Relaxed surfaces of CuAl5Te8 (P-42m)

Miller indices refer to the conventional cell with roughly a = 6.0 Å, c = 12.2 Å. A slab's termination, or an adsorbate's site, needn't be the most stable one. Unless it was free, the lattice is the bulk crystal's, which may come from another functional.

A (001) slab (20 Al, 4 Cu and 32 Te atoms), relaxed in r2SCAN+rVV10 with the first 30 atoms held:
56
Lattice="5.8197 0 0 0 11.6395 0 0 0 37.9434" pbc="T T F"
Al 2.91 2.91 13.051
Al 2.91 8.73 13.051
Te 1.338 1.338 14.413
Te 4.482 4.482 14.413
Te 1.338 7.157 14.413
Te 4.482 10.302 14.413
Al 2.91 0 16.074
Al 0 2.91 16.074
Al 2.91 5.82 16.074
Al 0 8.73 16.074
Te 4.277 1.542 17.606
Te 1.542 4.277 17.606
Te 4.277 7.362 17.606
Te 1.542 10.097 17.606
Cu 0 0 18.972
Cu 0 5.82 18.972
Te 1.542 1.542 20.337
Te 4.277 4.277 20.337
Te 1.542 7.362 20.337
Te 4.277 10.097 20.337
Al 2.91 0 21.869
Al 0 2.91 21.869
Al 2.91 5.82 21.869
Al 0 8.73 21.869
Te 4.482 1.338 23.53
Te 1.338 4.482 23.53
Te 4.482 7.157 23.53
Te 1.338 10.302 23.53
Al 2.91 2.91 24.893
Al 2.91 8.73 24.893
Cu 0 0 8.309
Te 1.691 1.702 8.33
Te 4.393 4.4 8.317
Te 1.427 7.24 8.317
Te 4.129 9.937 8.33
Al 2.91 0 9.913
Al 5.801 2.987 9.898
Al 2.91 5.82 9.862
Al 0.018 8.652 9.898
Te 4.492 1.353 11.588
Te 1.37 4.481 11.615
Te 4.45 7.158 11.615
Te 1.328 10.287 11.588
Te 1.37 1.338 26.328
Te 4.45 10.301 26.328
Te 4.492 4.467 26.356
Te 1.328 7.172 26.356
Al 5.801 2.833 28.045
Al 2.91 5.82 28.031
Al 0.018 8.807 28.045
Al 2.91 0 28.081
Te 4.393 1.42 29.626
Te 1.691 4.117 29.613
Cu 0 5.82 29.634
Te 4.129 7.522 29.613
Te 1.427 10.219 29.626
